Relaxed structures: Pm-3m RbHgF3(110) on Fd-3m Si(110)

3 cells of RbHgF3(110) on 4 of Si(110), with [1-11] along [1-10]; the film is strained by −2.1% and −2.1% in the plane and +2.7% along its normal. The learned potential PET-MAD placed the film on the substrate, for up to three pairs of terminations. DFT then relaxed up to 6 Å on each side of the interface, with the rest of the substrate held and the rest of the film rigid, and the same atoms of each slab alone.

The interface (63 F, 8 H, 21 Hg, 21 Rb and 96 Si atoms), relaxed in r2SCAN+rVV10:
209
Lattice="7.6806 0 0 0 10.862 0 0 0 60.48" pbc="T T F"
H 0.008 2.223 7.228
H 3.848 2.223 7.228
H 1.932 4.58 7.228
H 5.772 4.58 7.228
H 0.008 7.654 7.228
H 3.848 7.654 7.228
H 1.932 10.011 7.228
H 5.772 10.011 7.228
Si 1.927 0.02 8.443
Si 5.768 0.02 8.443
Si 0.008 1.355 8.444
Si 3.849 1.355 8.444
Si 1.927 5.451 8.443
Si 5.768 5.451 8.443
Si 0.008 6.786 8.444
Si 3.849 6.786 8.444
Si 0.006 2.723 10.344
Si 3.846 2.723 10.344
Si 1.927 4.077 10.342
Si 5.767 4.077 10.342
Si 0.006 8.154 10.344
Si 3.846 8.154 10.344
Si 1.927 9.508 10.342
Si 5.767 9.508 10.342
Si 1.922 0.004 12.258
Si 5.763 0.004 12.258
Si 0.004 1.359 12.256
Si 3.844 1.359 12.256
Si 1.922 5.435 12.258
Si 5.763 5.435 12.258
Si 0.004 6.79 12.256
Si 3.844 6.79 12.256
Si 0 2.716 14.171
Si 3.84 2.716 14.171
Si 1.92 4.073 14.171
Si 5.76 4.073 14.171
Si 0 8.146 14.171
Si 3.84 8.146 14.171
Si 1.92 9.504 14.171
Si 5.76 9.504 14.171
Si 1.92 0 16.091
Si 5.76 0 16.091
Si 0 1.358 16.091
Si 3.84 1.358 16.091
Si 1.92 5.431 16.091
Si 5.76 5.431 16.091
Si 0 6.789 16.091
Si 3.84 6.789 16.091
Si 0 2.716 18.011
Si 3.84 2.716 18.011
Si 1.92 4.073 18.011
Si 5.76 4.073 18.011
Si 0 8.146 18.011
Si 3.84 8.146 18.011
Si 1.92 9.504 18.011
Si 5.76 9.504 18.011
Si 1.92 0 19.931
Si 5.76 0 19.931
Si 0 1.358 19.931
Si 3.84 1.358 19.931
Si 1.92 5.431 19.931
Si 5.76 5.431 19.931
Si 0 6.789 19.931
Si 3.84 6.789 19.931
Si 0 2.716 21.851
Si 3.84 2.716 21.851
Si 1.92 4.073 21.851
Si 5.76 4.073 21.851
Si 0 8.146 21.851
Si 3.84 8.146 21.851
Si 1.92 9.504 21.851
Si 5.76 9.504 21.851
Si 1.92 0 23.772
Si 5.76 0 23.772
Si 0 1.358 23.772
Si 3.84 1.358 23.772
Si 1.92 5.431 23.772
Si 5.76 5.431 23.772
Si 0 6.789 23.772
Si 3.84 6.789 23.772
Si 3.838 2.693 25.721
Si 7.677 2.721 25.671
Si 1.927 4.059 25.676
Si 5.748 4.06 25.692
Si 3.847 8.149 25.695
Si 7.673 8.165 25.692
Si 1.928 9.515 25.719
Si 5.749 9.523 25.698
Si 7.639 1.318 27.545
Si 1.924 5.471 27.544
Si 5.767 5.425 27.605
Si 3.86 6.801 27.626
Si 7.662 6.789 27.599
Si 1.92 0.029 27.657
Si 3.86 1.36 27.68
Si 5.738 10.8 27.668
Si 0.022 2.725 29.392
Si 1.943 4.064 29.393
Si 7.558 8.217 29.447
Si 3.94 8.252 29.477
Si 1.89 9.412 29.487
Si 3.877 2.755 29.605
Si 5.806 4.098 29.554
Si 5.769 9.705 29.734
F 0.114 1.758 30.716
F 1.814 5.009 30.724
F 3.876 7.32 30.848
F 7.632 7.315 30.824
Hg 5.793 5.26 31.669
Hg 1.573 10.175 31.756
Hg 3.678 1.997 31.889
F 3.244 0.192 33.135
Rb 5.338 9.258 33.079
F 5.013 3.564 33.213
Rb 2.688 5.658 33.161
Rb 7.407 2.289 33.309
F 5.454 6.48 33.39
F 2.342 2.846 33.582
F 0.385 10.362 33.587
F 3.054 8.11 34.434
F 0.401 4.749 34.515
F 5.525 0.799 34.553
Hg 1.899 3.519 35.712
Hg 4.545 7.139 35.719
F 6.22 8.599 35.69
Hg 7.058 10.712 35.766
Rb 3.118 10.828 35.876
Rb 5.702 3.531 36.023
F 3.344 5.256 35.958
F 0.692 1.661 36.068
Rb 0.785 7.055 36.088
F 5.749 0.818 37.403
F 3.188 2.628 37.403
F 0.628 4.439 37.403
F 5.749 6.249 37.403
F 3.188 8.059 37.403
F 0.628 9.87 37.403
Rb 0.628 1.723 39.048
Hg 4.468 1.723 39.048
F 5.749 3.533 39.048
Rb 3.188 5.344 39.048
Hg 7.029 5.344 39.048
F 0.628 7.154 39.048
Hg 1.908 8.964 39.048
Rb 5.749 8.964 39.048
F 3.188 10.775 39.048
F 5.749 0.818 40.693
F 3.188 2.628 40.693
F 0.628 4.439 40.693
F 5.749 6.249 40.693
F 3.188 8.059 40.693
F 0.628 9.87 40.693
F 0.628 1.723 42.338
Hg 1.908 3.533 42.338
Rb 5.749 3.533 42.338
F 3.188 5.344 42.338
Rb 0.628 7.154 42.338
Hg 4.468 7.154 42.338
F 5.749 8.964 42.338
Rb 3.188 10.775 42.338
Hg 7.029 10.775 42.338
F 5.749 0.818 43.983
F 3.188 2.628 43.983
F 0.628 4.439 43.983
F 5.749 6.249 43.983
F 3.188 8.059 43.983
F 0.628 9.87 43.983
Rb 0.628 1.723 45.629
Hg 4.468 1.723 45.629
F 5.749 3.533 45.629
Rb 3.188 5.344 45.629
Hg 7.029 5.344 45.629
F 0.628 7.154 45.629
Hg 1.908 8.964 45.629
Rb 5.749 8.964 45.629
F 3.188 10.775 45.629
F 5.749 0.818 47.274
F 3.188 2.628 47.274
F 0.628 4.439 47.274
F 5.749 6.249 47.274
F 3.188 8.059 47.274
F 0.628 9.87 47.274
Rb 5.721 3.551 48.808
Rb 0.601 7.172 48.808
Rb 3.161 10.792 48.808
F 0.796 1.606 48.893
Hg 1.908 3.535 48.937
F 3.356 5.227 48.893
Hg 4.468 7.156 48.937
F 5.916 8.847 48.893
Hg 7.028 10.777 48.937
F 5.489 1.002 50.17
F 0.368 4.623 50.17
F 2.929 8.243 50.17
F 2.99 2.768 50.859
F 5.55 6.389 50.859
F 0.43 10.01 50.859
Rb 0.466 1.837 51.962
Rb 3.026 5.457 51.962
Rb 5.587 9.078 51.962
F 2.755 0.22 52.181
Hg 4.433 1.75 52.171
F 5.315 3.841 52.181
Hg 6.993 5.37 52.171
F 0.194 7.462 52.181
Hg 1.872 8.991 52.171
F 5.938 0.68 53.177
F 0.817 4.301 53.177
F 3.378 7.921 53.177

The strained slab of Pm-3m RbHgF3(110) alone (63 F, 21 Hg and 21 Rb atoms), relaxed in r2SCAN+rVV10:
105
Lattice="7.6806 0 0 0 10.862 0 0 0 35.84" pbc="T T F"
F 0.735 4.259 7.142
F 3.22 8.063 7.061
F 5.99 0.69 7.235
F 5.067 4.003 7.616
Hg 4.543 1.861 8.197
Hg 6.861 5.263 8.15
Hg 1.797 9.029 8.187
Rb 2.861 5.554 8.277
Rb 5.512 9.042 8.327
Rb 0.62 1.812 8.368
F 0.257 7.248 8.487
F 3.034 0.155 8.57
F 0.301 10.029 9.289
F 3.136 2.959 9.48
F 5.391 6.249 9.49
F 0.217 4.392 10.116
F 2.906 8.185 10.108
F 5.728 1.253 10.169
F 1.015 1.454 11.301
F 5.86 8.915 11.299
Hg 1.872 3.514 11.363
Hg 4.439 7.153 11.38
Hg 7.067 10.799 11.371
Rb 0.575 7.092 11.459
Rb 3.317 10.764 11.49
Rb 5.625 3.622 11.633
F 3.179 5.304 11.616
F 5.724 0.825 13.031
F 3.163 2.635 13.031
F 0.603 4.445 13.031
F 5.724 6.256 13.031
F 3.163 8.066 13.031
F 0.603 9.876 13.031
Rb 0.603 1.73 14.677
Hg 4.444 1.73 14.677
F 5.724 3.54 14.677
Rb 3.163 5.35 14.677
Hg 7.004 5.35 14.677
F 0.603 7.161 14.677
Hg 1.883 8.971 14.677
Rb 5.724 8.971 14.677
F 3.163 10.781 14.677
F 5.724 0.825 16.322
F 3.163 2.635 16.322
F 0.603 4.445 16.322
F 5.724 6.256 16.322
F 3.163 8.066 16.322
F 0.603 9.876 16.322
F 0.603 1.73 17.967
Hg 1.883 3.54 17.967
Rb 5.724 3.54 17.967
F 3.163 5.35 17.967
Rb 0.603 7.161 17.967
Hg 4.444 7.161 17.967
F 5.724 8.971 17.967
Rb 3.163 10.781 17.967
Hg 7.004 10.781 17.967
F 5.724 0.825 19.612
F 3.163 2.635 19.612
F 0.603 4.445 19.612
F 5.724 6.256 19.612
F 3.163 8.066 19.612
F 0.603 9.876 19.612
Rb 0.603 1.73 21.257
Hg 4.444 1.73 21.257
F 5.724 3.54 21.257
Rb 3.163 5.35 21.257
Hg 7.004 5.35 21.257
F 0.603 7.161 21.257
Hg 1.883 8.971 21.257
Rb 5.724 8.971 21.257
F 3.163 10.781 21.257
F 5.724 0.825 22.903
F 3.163 2.635 22.903
F 0.603 4.445 22.903
F 5.724 6.256 22.903
F 3.163 8.066 22.903
F 0.603 9.876 22.903
Rb 5.696 3.558 24.437
Rb 0.576 7.178 24.437
Rb 3.136 10.799 24.437
F 0.771 1.613 24.522
F 3.331 5.234 24.522
F 5.891 8.854 24.522
Hg 1.883 3.542 24.566
Hg 4.443 7.163 24.566
Hg 7.003 10.783 24.566
F 5.464 1.009 25.799
F 0.344 4.629 25.799
F 2.904 8.25 25.799
F 2.965 2.775 26.488
F 5.525 6.396 26.488
F 0.405 10.016 26.488
Rb 0.441 1.843 27.591
Rb 3.002 5.464 27.591
Rb 5.562 9.085 27.591
F 2.73 0.227 27.81
Hg 4.408 1.756 27.8
F 5.29 3.848 27.81
Hg 6.968 5.377 27.8
F 0.169 7.468 27.81
Hg 1.848 8.998 27.8
F 5.913 0.687 28.805
F 0.793 4.308 28.805
F 3.353 7.928 28.805
